Relaxed structures: GaAlS3

A uniaxial stress strained GaAlS3 along [001]. Positive strain is tensile. Indices refer to the conventional cell of the ordered crystal (Cc). The atoms and the rest of the lattice relaxed, so that the only stress is the imposed one.

GaAlS3 (Cc), relaxed in r2SCAN+D3(BJ)-ATM:
{"group": "Cc", "cell": {"a": 11.176, "b": 6.427, "c": 7.012, "beta": 121.32}, "sites": [["Al", "4a", 0.1583, 0.4314, 0.4864], ["Ga", "4a", 0.0003, 0.0995, 0.9977], ["S", "4a", 0.1297, 0.0874, 0.3826], ["S", "4a", 0.2937, 0.4167, 0.8691], ["S", "4a", 0.4567, 0.086, 0.3556]]}

GaAlS3 (Cc), +0.5% uniaxial strain along [001], relaxed in r2SCAN:
{"group": "Cc", "cell": {"a": 11.291, "b": 6.466, "c": 7.074, "beta": 121.53}, "sites": [["Al", "4a", 0.1588, 0.4326, 0.4866], ["Ga", "4a", 0.0004, 0.0993, 0.9988], ["S", "4a", 0.1271, 0.0897, 0.3827], ["S", "4a", 0.2933, 0.4209, 0.8679], ["S", "4a", 0.459, 0.0884, 0.3555]]}

GaAlS3 (Cc), +0.5% uniaxial strain along [001], relaxed in PBEsol:
{"group": "Cc", "cell": {"a": 11.163, "b": 6.404, "c": 7.02, "beta": 121.51}, "sites": [["Al", "4a", 0.158, 0.4322, 0.4848], ["Ga", "4a", 0.0002, 0.0985, 0.9979], ["S", "4a", 0.1321, 0.0851, 0.3839], ["S", "4a", 0.2943, 0.4113, 0.8697], ["S", "4a", 0.4541, 0.0849, 0.3552]]}

GaAlS3 (Cc), +1% uniaxial strain along [001], relaxed in r2SCAN:
{"group": "Cc", "cell": {"a": 11.302, "b": 6.458, "c": 7.109, "beta": 121.75}, "sites": [["Al", "4a", 0.159, 0.4329, 0.4864], ["Ga", "4a", 0.0006, 0.0989, 0.9992], ["S", "4a", 0.127, 0.0895, 0.3826], ["S", "4a", 0.2931, 0.4209, 0.8672], ["S", "4a", 0.459, 0.0884, 0.3561]]}

GaAlS3 (Cc), +1% uniaxial strain along [001], relaxed in PBEsol:
{"group": "Cc", "cell": {"a": 11.176, "b": 6.394, "c": 7.055, "beta": 121.75}, "sites": [["Al", "4a", 0.1582, 0.4324, 0.4843], ["Ga", "4a", 0.0004, 0.0981, 0.9982], ["S", "4a", 0.132, 0.0848, 0.3838], ["S", "4a", 0.294, 0.4113, 0.8689], ["S", "4a", 0.4541, 0.0846, 0.3561]]}

GaAlS3 (Cc), +1.5% uniaxial strain along [001], relaxed in r2SCAN:
{"group": "Cc", "cell": {"a": 11.314, "b": 6.45, "c": 7.145, "beta": 121.97}, "sites": [["Al", "4a", 0.1592, 0.4331, 0.4861], ["Ga", "4a", 0.0008, 0.0985, 0.9995], ["S", "4a", 0.1269, 0.0893, 0.3824], ["S", "4a", 0.2929, 0.4209, 0.8666], ["S", "4a", 0.4589, 0.0884, 0.3567]]}

GaAlS3 (Cc), +1.5% uniaxial strain along [001], relaxed in PBEsol:
{"group": "Cc", "cell": {"a": 11.189, "b": 6.386, "c": 7.09, "beta": 121.98}, "sites": [["Al", "4a", 0.1584, 0.4327, 0.484], ["Ga", "4a", 0.0006, 0.0977, 0.9987], ["S", "4a", 0.1319, 0.0846, 0.3838], ["S", "4a", 0.2938, 0.4114, 0.8682], ["S", "4a", 0.454, 0.0845, 0.3568]]}

GaAlS3 (Cc), +1.5% uniaxial strain along [001], relaxed in r2SCAN+D3(BJ)-ATM:
{"group": "Cc", "cell": {"a": 11.212, "b": 6.401, "c": 7.118, "beta": 122.0}, "sites": [["Al", "4a", 0.1589, 0.4321, 0.4856], ["Ga", "4a", 0.001, 0.0984, 0.9989], ["S", "4a", 0.1293, 0.0868, 0.3823], ["S", "4a", 0.293, 0.4168, 0.8671], ["S", "4a", 0.4565, 0.0858, 0.3575]]}

GaAlS3 (Cc), +1.5% uniaxial strain along [001], other dimensions held, relaxed in r2SCAN:
{"group": "Cc", "cell": {"a": 11.323, "b": 6.475, "c": 7.145, "beta": 121.69}, "sites": [["Al", "4a", 0.1592, 0.4332, 0.4867], ["Ga", "4a", 0.0008, 0.0988, 0.9996], ["S", "4a", 0.126, 0.0905, 0.382], ["S", "4a", 0.2928, 0.4223, 0.8663], ["S", "4a", 0.4599, 0.0894, 0.3568]]}

GaAlS3 (Cc), +1.5% uniaxial strain along [001], other dimensions held, relaxed in PBEsol:
{"group": "Cc", "cell": {"a": 11.196, "b": 6.412, "c": 7.09, "beta": 121.66}, "sites": [["Al", "4a", 0.1584, 0.4328, 0.4848], ["Ga", "4a", 0.0006, 0.098, 0.9988], ["S", "4a", 0.131, 0.0859, 0.3832], ["S", "4a", 0.2937, 0.4128, 0.868], ["S", "4a", 0.455, 0.0857, 0.3566]]}
